Relaxed structures from a DFT study of the reaction Si2H6(g) → Si2H5* + H* (dissociative adsorption) at the two atoms of one dimer (bare Si and bare Si) on clean Si0.5Ge0.5(001)-2×1

They can include metastable forms and reference structures, such as a clean host or a free molecule. Learned potentials proposed many of the starting structures, and made any amorphous part.

A slab (Ge55H38Si59), relaxed in r2SCAN+rVV10 with the first 64 atoms held:
152
Lattice="15.6879 0 0 0 15.6879 0 0 0 27.5" pbc="T T F"
H 1.961 0.828 6.032
H 5.883 0.79 6
H 9.805 0.828 6.032
H 13.727 0.79 6
H 1.961 3.094 6.032
H 5.883 3.132 6
H 9.805 3.094 6.032
H 13.727 3.132 6
H 1.961 4.75 6.032
H 5.883 4.75 6.032
H 9.805 4.712 6
H 13.727 4.712 6
H 1.961 7.016 6.032
H 5.883 7.016 6.032
H 9.805 7.054 6
H 13.727 7.054 6
H 1.961 8.634 6
H 5.883 8.634 6
H 9.805 8.634 6
H 13.727 8.672 6.032
H 13.727 10.938 6.032
H 1.961 10.976 6
H 5.883 10.976 6
H 9.805 10.976 6
H 1.961 12.594 6.032
H 5.883 12.594 6.032
H 9.805 12.556 6
H 13.727 12.594 6.032
H 1.961 14.86 6.032
H 5.883 14.86 6.032
H 9.805 14.898 6
H 13.727 14.86 6.032
Si 1.961 1.961 7
Ge 5.883 1.961 7
Si 9.805 1.961 7
Ge 13.727 1.961 7
Si 1.961 5.883 7
Si 5.883 5.883 7
Ge 9.805 5.883 7
Ge 13.727 5.883 7
Ge 1.961 9.805 7
Ge 5.883 9.805 7
Ge 9.805 9.805 7
Si 13.727 9.805 7
Si 1.961 13.727 7
Si 5.883 13.727 7
Ge 9.805 13.727 7
Si 13.727 13.727 7
Si 0 1.961 8.387
Ge 3.922 1.961 8.387
Si 7.844 1.961 8.387
Ge 11.766 1.961 8.387
Ge 0 5.883 8.387
Si 3.922 5.883 8.387
Ge 7.844 5.883 8.387
Ge 11.766 5.883 8.387
Ge 0 9.805 8.387
Si 3.922 9.805 8.387
Si 7.844 9.805 8.387
Si 11.766 9.805 8.387
Ge 0 13.727 8.387
Ge 3.922 13.727 8.387
Si 7.844 13.727 8.387
Si 11.766 13.727 8.387
Si 7.824 0.001 9.732
Si 3.976 3.947 9.73
Si 7.859 11.763 9.716
Si 11.798 11.767 9.718
Ge 3.907 -0.001 9.817
Si 15.626 0.029 9.757
Ge 7.833 3.896 9.779
Si 11.849 3.922 9.762
Ge 15.643 3.892 9.786
Ge 3.904 7.845 9.766
Si 15.654 7.842 9.768
Ge 7.811 7.871 9.794
Ge 11.767 7.879 9.79
Ge 3.965 11.736 9.779
Si 15.685 11.767 9.763
Ge 11.783 15.653 9.802
Si 1.957 11.745 11.039
Si 9.827 11.772 10.997
Si 1.878 0.031 11.065
Ge 2.019 3.89 11.054
Ge 9.88 3.889 11.063
Si 1.9 7.875 11.062
Si 9.785 7.903 11.102
Si 9.756 15.662 11.067
Si 13.736 0 11.232
Si 13.717 3.897 11.237
Ge 13.741 7.866 11.25
Ge 5.961 11.751 11.232
Ge 13.744 11.778 11.204
Ge 5.903 15.68 11.242
Ge 5.866 3.926 11.25
Ge 5.845 7.853 11.281
Si 1.954 1.94 12.417
Si 9.805 1.91 12.386
Ge 1.946 5.898 12.424
Ge 9.825 5.916 12.416
Si 1.947 9.824 12.371
Si 9.809 9.867 12.375
Ge 1.944 13.724 12.388
Si 9.79 13.693 12.351
Si 13.697 1.952 12.601
Si 13.763 13.75 12.625
Ge 5.837 1.957 12.721
Ge 5.872 5.882 12.747
Ge 13.735 5.855 12.694
Si 13.757 9.829 12.657
Ge 5.912 13.71 12.721
Ge 5.886 9.814 12.754
Ge 7.984 1.831 13.94
Ge 0.035 1.889 13.925
Ge 11.676 2.106 13.94
Si 0.106 9.746 13.886
Si 3.745 9.898 13.932
Ge 11.689 9.904 13.924
Ge 11.689 13.583 13.878
Si 8.009 13.804 13.947
Si 3.749 2.03 13.957
Si 0.085 6.01 13.991
Ge 7.982 6.031 14.018
Si 8.01 9.741 13.956
Si 3.816 13.566 13.961
Si 0.055 13.825 13.954
Ge 11.686 5.747 14.077
Ge 3.804 5.765 14.101
Si 0.906 3.952 14.716
Si 10.776 7.847 14.689
Si 2.866 7.862 14.696
Si 0.952 11.794 14.652
Si 8.885 11.775 14.695
Ge 10.779 15.672 14.712
Ge 2.932 15.626 14.756
Ge 8.862 3.915 14.947
Si 0.626 7.908 15.333
Si 8.565 7.936 15.42
Si 8.489 15.632 15.415
H 5.976 4.033 15.485
Ge 3.241 11.736 15.505
Ge 0.531 15.668 15.546
Ge 3.182 3.821 15.577
Si 11.247 3.875 15.586
Ge 11.182 11.765 15.555
H 5.337 0.818 16.624
H 7.999 3.731 16.71
Si 6.451 3.767 16.857
Si 5.734 1.715 17.742
H 6.204 4.944 17.726
H 6.819 1.087 18.532
H 4.561 1.973 18.614

A slab (Ge55H38Si59), relaxed in r2SCAN+rVV10 with the first 64 atoms held:
152
Lattice="15.6879 0 0 0 15.6879 0 0 0 27.5" pbc="T T F"
H 1.961 0.828 6.032
H 5.883 0.79 6
H 9.805 0.828 6.032
H 13.727 0.79 6
H 1.961 3.094 6.032
H 5.883 3.132 6
H 9.805 3.094 6.032
H 13.727 3.132 6
H 1.961 4.75 6.032
H 5.883 4.75 6.032
H 9.805 4.712 6
H 13.727 4.712 6
H 1.961 7.016 6.032
H 5.883 7.016 6.032
H 9.805 7.054 6
H 13.727 7.054 6
H 1.961 8.634 6
H 5.883 8.634 6
H 9.805 8.634 6
H 13.727 8.672 6.032
H 13.727 10.938 6.032
H 1.961 10.976 6
H 5.883 10.976 6
H 9.805 10.976 6
H 1.961 12.594 6.032
H 5.883 12.594 6.032
H 9.805 12.556 6
H 13.727 12.594 6.032
H 1.961 14.86 6.032
H 5.883 14.86 6.032
H 9.805 14.898 6
H 13.727 14.86 6.032
Si 1.961 1.961 7
Ge 5.883 1.961 7
Si 9.805 1.961 7
Ge 13.727 1.961 7
Si 1.961 5.883 7
Si 5.883 5.883 7
Ge 9.805 5.883 7
Ge 13.727 5.883 7
Ge 1.961 9.805 7
Ge 5.883 9.805 7
Ge 9.805 9.805 7
Si 13.727 9.805 7
Si 1.961 13.727 7
Si 5.883 13.727 7
Ge 9.805 13.727 7
Si 13.727 13.727 7
Si 0 1.961 8.387
Ge 3.922 1.961 8.387
Si 7.844 1.961 8.387
Ge 11.766 1.961 8.387
Ge 0 5.883 8.387
Si 3.922 5.883 8.387
Ge 7.844 5.883 8.387
Ge 11.766 5.883 8.387
Ge 0 9.805 8.387
Si 3.922 9.805 8.387
Si 7.844 9.805 8.387
Si 11.766 9.805 8.387
Ge 0 13.727 8.387
Ge 3.922 13.727 8.387
Si 7.844 13.727 8.387
Si 11.766 13.727 8.387
Si 7.823 0 9.731
Si 3.977 3.946 9.73
Si 7.858 11.763 9.716
Si 11.798 11.767 9.718
Ge 3.906 -0.001 9.816
Si 15.625 0.029 9.756
Ge 7.834 3.896 9.779
Si 11.849 3.922 9.764
Ge 15.645 3.892 9.785
Ge 3.904 7.845 9.765
Si 15.654 7.843 9.766
Ge 7.81 7.871 9.792
Ge 11.767 7.879 9.791
Ge 3.965 11.737 9.779
Si 15.685 11.767 9.763
Ge 11.78 15.655 9.806
Si 1.957 11.743 11.039
Si 9.827 11.773 10.996
Si 1.877 0.028 11.062
Ge 2.021 3.889 11.054
Ge 9.88 3.887 11.068
Si 1.9 7.875 11.059
Si 9.783 7.901 11.102
Si 9.751 15.666 11.071
Si 13.737 0.002 11.232
Si 13.72 3.898 11.236
Ge 13.743 7.867 11.249
Ge 5.96 11.752 11.233
Ge 13.745 11.777 11.203
Ge 5.902 15.679 11.242
Ge 5.867 3.924 11.251
Ge 5.845 7.854 11.279
Si 1.954 1.935 12.413
Si 9.795 1.913 12.401
Ge 1.95 5.901 12.421
Ge 9.823 5.915 12.419
Si 1.946 9.822 12.37
Si 9.807 9.867 12.373
Ge 1.944 13.722 12.386
Si 9.789 13.694 12.351
Si 13.704 1.955 12.6
Si 13.765 13.749 12.623
Ge 5.833 1.955 12.723
Ge 5.871 5.883 12.744
Ge 13.745 5.856 12.693
Si 13.759 9.829 12.656
Ge 5.91 13.711 12.723
Ge 5.884 9.814 12.754
Ge 0.041 1.898 13.923
Ge 11.682 2.106 13.938
Si 0.108 9.745 13.887
Si 3.744 9.898 13.931
Ge 11.689 9.902 13.92
Ge 11.692 13.581 13.874
Si 8.009 13.802 13.949
Ge 7.967 1.824 13.969
Si 3.746 2.031 13.955
Si 0.095 6.014 13.993
Ge 7.974 6.031 14.026
Si 8.008 9.741 13.955
Si 3.813 13.568 13.962
Si 0.055 13.828 13.953
Ge 11.694 5.749 14.071
Ge 3.81 5.765 14.098
Si 0.933 3.958 14.71
Si 10.781 7.844 14.69
Si 2.868 7.861 14.691
Si 0.95 11.796 14.653
Si 8.885 11.774 14.695
Ge 10.789 15.672 14.71
Ge 2.928 15.629 14.757
Ge 8.853 3.917 14.937
Si 0.63 7.91 15.341
Si 8.567 7.936 15.418
Si 8.501 15.622 15.424
Ge 3.239 11.736 15.505
Ge 0.525 15.674 15.543
Ge 3.206 3.823 15.575
Si 11.236 3.877 15.568
Ge 11.183 11.764 15.552
H 5.479 1.258 16.463
H 6.082 4.912 16.54
H 8.176 3.743 16.772
Si 6.81 3.985 17.436
Si 5.779 1.908 17.764
H 4.519 2.136 18.514
H 6.688 1.05 18.561
H 7.152 4.668 18.708

A slab (Ge55H38Si59), relaxed in r2SCAN+rVV10 with the first 64 atoms held:
152
Lattice="15.6879 0 0 0 15.6879 0 0 0 27.5" pbc="T T F"
H 1.961 0.828 6.032
H 5.883 0.79 6
H 9.805 0.828 6.032
H 13.727 0.79 6
H 1.961 3.094 6.032
H 5.883 3.132 6
H 9.805 3.094 6.032
H 13.727 3.132 6
H 1.961 4.75 6.032
H 5.883 4.75 6.032
H 9.805 4.712 6
H 13.727 4.712 6
H 1.961 7.016 6.032
H 5.883 7.016 6.032
H 9.805 7.054 6
H 13.727 7.054 6
H 1.961 8.634 6
H 5.883 8.634 6
H 9.805 8.634 6
H 13.727 8.672 6.032
H 13.727 10.938 6.032
H 1.961 10.976 6
H 5.883 10.976 6
H 9.805 10.976 6
H 1.961 12.594 6.032
H 5.883 12.594 6.032
H 9.805 12.556 6
H 13.727 12.594 6.032
H 1.961 14.86 6.032
H 5.883 14.86 6.032
H 9.805 14.898 6
H 13.727 14.86 6.032
Si 1.961 1.961 7
Ge 5.883 1.961 7
Si 9.805 1.961 7
Ge 13.727 1.961 7
Si 1.961 5.883 7
Si 5.883 5.883 7
Ge 9.805 5.883 7
Ge 13.727 5.883 7
Ge 1.961 9.805 7
Ge 5.883 9.805 7
Ge 9.805 9.805 7
Si 13.727 9.805 7
Si 1.961 13.727 7
Si 5.883 13.727 7
Ge 9.805 13.727 7
Si 13.727 13.727 7
Si 0 1.961 8.387
Ge 3.922 1.961 8.387
Si 7.844 1.961 8.387
Ge 11.766 1.961 8.387
Ge 0 5.883 8.387
Si 3.922 5.883 8.387
Ge 7.844 5.883 8.387
Ge 11.766 5.883 8.387
Ge 0 9.805 8.387
Si 3.922 9.805 8.387
Si 7.844 9.805 8.387
Si 11.766 9.805 8.387
Ge 0 13.727 8.387
Ge 3.922 13.727 8.387
Si 7.844 13.727 8.387
Si 11.766 13.727 8.387
Si 7.823 0 9.73
Si 3.977 3.946 9.732
Si 7.855 11.764 9.714
Si 11.799 11.766 9.717
Ge 3.91 0.003 9.811
Si 15.632 0.029 9.759
Ge 7.835 3.897 9.782
Si 11.852 3.921 9.768
Ge 15.651 3.891 9.789
Ge 3.898 7.845 9.762
Si 15.656 7.843 9.768
Ge 7.803 7.871 9.788
Ge 11.765 7.877 9.794
Ge 3.96 11.735 9.776
Si 15.685 11.766 9.761
Ge 11.786 15.655 9.808
Si 1.954 11.746 11.037
Si 9.825 11.776 10.988
Si 1.89 0.032 11.062
Ge 2.025 3.89 11.065
Ge 9.882 3.887 11.072
Si 1.9 7.882 11.064
Si 9.772 7.9 11.097
Si 9.751 15.666 11.068
Si 13.724 3.894 11.241
Ge 5.956 11.754 11.227
Ge 13.745 11.775 11.203
Ge 5.901 15.681 11.237
Si 13.743 15.685 11.238
Ge 5.869 3.923 11.254
Ge 5.839 7.855 11.271
Ge 13.744 7.865 11.252
Si 9.788 13.692 12.348
Si 1.964 1.934 12.425
Si 9.799 1.912 12.405
Ge 1.95 5.908 12.423
Ge 9.825 5.915 12.433
Si 1.936 9.828 12.371
Si 9.794 9.871 12.358
Ge 1.938 13.729 12.367
Si 13.719 1.951 12.61
Si 13.774 13.743 12.629
Ge 5.833 1.953 12.725
Ge 5.866 5.888 12.74
Ge 13.762 5.852 12.698
Ge 5.866 9.813 12.741
Si 13.764 9.827 12.659
Ge 5.893 13.714 12.714
Ge 0.053 1.887 13.942
Ge 11.689 2.087 13.939
Si 0.117 9.741 13.884
Si 7.99 9.739 13.934
Si 3.735 9.91 13.93
Ge 11.678 9.897 13.894
Si 3.795 13.559 13.949
Ge 11.692 13.579 13.872
Si 0.093 13.808 13.916
Si 7.995 13.809 13.933
Ge 7.959 1.821 13.986
Si 3.756 2.032 13.976
Si 0.108 6.002 14.007
Ge 3.809 5.771 14.097
Ge 11.711 5.761 14.079
Ge 7.95 6.04 14.057
Si 0.964 3.947 14.723
Si 10.777 7.847 14.693
Si 2.87 7.869 14.683
Si 8.846 11.772 14.669
Ge 2.922 15.623 14.745
Ge 10.778 15.661 14.725
Ge 8.884 3.924 14.848
Si 0.882 11.778 14.809
Si 0.635 7.911 15.343
Si 8.563 7.957 15.42
Si 8.486 15.608 15.435
Si 11.197 3.878 15.524
Ge 3.269 11.737 15.535
Ge 11.135 11.75 15.519
Ge 0.531 15.639 15.528
Ge 3.238 3.834 15.596
H 13.896 12.873 16.28
H 13.286 9.201 16.545
H 0.286 11.635 16.47
Si 14.642 11.995 17.206
Si 13.629 9.961 17.77
H 15.151 12.77 18.364
H 14.587 9.198 18.606
H 12.408 10.266 18.555

A slab (Ge55H32Si57), relaxed in r2SCAN+rVV10 with the first 64 atoms held:
144
Lattice="15.6879 0 0 0 15.6879 0 0 0 27.5" pbc="T T F"
H 1.961 0.828 6.032
H 5.883 0.79 6
H 9.805 0.828 6.032
H 13.727 0.79 6
H 1.961 3.094 6.032
H 5.883 3.132 6
H 9.805 3.094 6.032
H 13.727 3.132 6
H 1.961 4.75 6.032
H 5.883 4.75 6.032
H 9.805 4.712 6
H 13.727 4.712 6
H 1.961 7.016 6.032
H 5.883 7.016 6.032
H 9.805 7.054 6
H 13.727 7.054 6
H 1.961 8.634 6
H 5.883 8.634 6
H 9.805 8.634 6
H 13.727 8.672 6.032
H 13.727 10.938 6.032
H 1.961 10.976 6
H 5.883 10.976 6
H 9.805 10.976 6
H 1.961 12.594 6.032
H 5.883 12.594 6.032
H 9.805 12.556 6
H 13.727 12.594 6.032
H 1.961 14.86 6.032
H 5.883 14.86 6.032
H 9.805 14.898 6
H 13.727 14.86 6.032
Si 1.961 1.961 7
Ge 5.883 1.961 7
Si 9.805 1.961 7
Ge 13.727 1.961 7
Si 1.961 5.883 7
Si 5.883 5.883 7
Ge 9.805 5.883 7
Ge 13.727 5.883 7
Ge 1.961 9.805 7
Ge 5.883 9.805 7
Ge 9.805 9.805 7
Si 13.727 9.805 7
Si 1.961 13.727 7
Si 5.883 13.727 7
Ge 9.805 13.727 7
Si 13.727 13.727 7
Si 0 1.961 8.387
Ge 3.922 1.961 8.387
Si 7.844 1.961 8.387
Ge 11.766 1.961 8.387
Ge 0 5.883 8.387
Si 3.922 5.883 8.387
Ge 7.844 5.883 8.387
Ge 11.766 5.883 8.387
Ge 0 9.805 8.387
Si 3.922 9.805 8.387
Si 7.844 9.805 8.387
Si 11.766 9.805 8.387
Ge 0 13.727 8.387
Ge 3.922 13.727 8.387
Si 7.844 13.727 8.387
Si 11.766 13.727 8.387
Si 7.821 0 9.729
Si 3.98 3.946 9.731
Si 7.858 11.763 9.715
Si 11.8 11.767 9.716
Ge 3.906 -0.001 9.816
Si 15.627 0.03 9.757
Ge 7.835 3.897 9.78
Si 11.85 3.922 9.766
Ge 15.649 3.891 9.789
Ge 3.902 7.846 9.763
Si 15.654 7.843 9.766
Ge 7.806 7.872 9.789
Ge 11.764 7.877 9.793
Ge 3.964 11.736 9.778
Si 15.686 11.767 9.762
Ge 11.782 15.656 9.806
Si 1.956 11.743 11.038
Si 9.828 11.773 10.992
Si 1.878 0.03 11.064
Ge 2.026 3.887 11.059
Ge 9.88 3.886 11.072
Si 1.899 7.878 11.058
Si 9.774 7.9 11.1
Si 9.748 15.666 11.067
Si 13.739 0.002 11.234
Si 13.722 3.897 11.239
Ge 13.744 7.865 11.25
Ge 5.96 11.753 11.231
Ge 13.745 11.777 11.203
Ge 5.902 15.68 11.241
Ge 5.871 3.925 11.254
Ge 5.843 7.857 11.276
Si 9.79 13.694 12.345
Si 1.962 1.933 12.423
Si 9.797 1.911 12.403
Ge 1.953 5.905 12.417
Ge 9.825 5.913 12.431
Si 1.947 9.824 12.369
Si 9.806 9.867 12.367
Ge 1.945 13.723 12.383
Si 13.714 1.954 12.607
Si 13.766 13.749 12.623
Ge 5.838 1.954 12.724
Ge 5.873 5.889 12.742
Ge 13.758 5.853 12.697
Si 13.762 9.827 12.656
Ge 5.91 13.711 12.72
Ge 5.883 9.815 12.751
Ge 0.051 1.897 13.935
Ge 11.685 2.086 13.938
Si 0.108 9.741 13.89
Si 8.01 9.747 13.949
Si 3.745 9.9 13.93
Ge 11.689 9.899 13.912
Ge 11.691 13.579 13.872
Si 8.01 13.804 13.94
Ge 7.961 1.82 13.988
Si 3.76 2.034 13.969
Si 0.109 6.003 13.995
Si 3.813 13.57 13.958
Si 0.058 13.824 13.951
Ge 3.812 5.769 14.093
Ge 11.706 5.761 14.076
Ge 7.956 6.045 14.061
Si 0.964 3.953 14.718
Si 10.78 7.848 14.699
Si 2.872 7.862 14.693
Si 0.953 11.791 14.65
Si 8.886 11.777 14.688
Ge 10.776 15.66 14.726
Ge 8.886 3.924 14.85
Ge 2.932 15.631 14.756
Si 0.634 7.905 15.337
Si 8.567 7.958 15.434
Si 8.484 15.608 15.44
Si 11.199 3.877 15.525
Ge 3.242 11.738 15.503
Ge 0.531 15.666 15.545
Ge 3.24 3.832 15.594
Ge 11.184 11.759 15.55
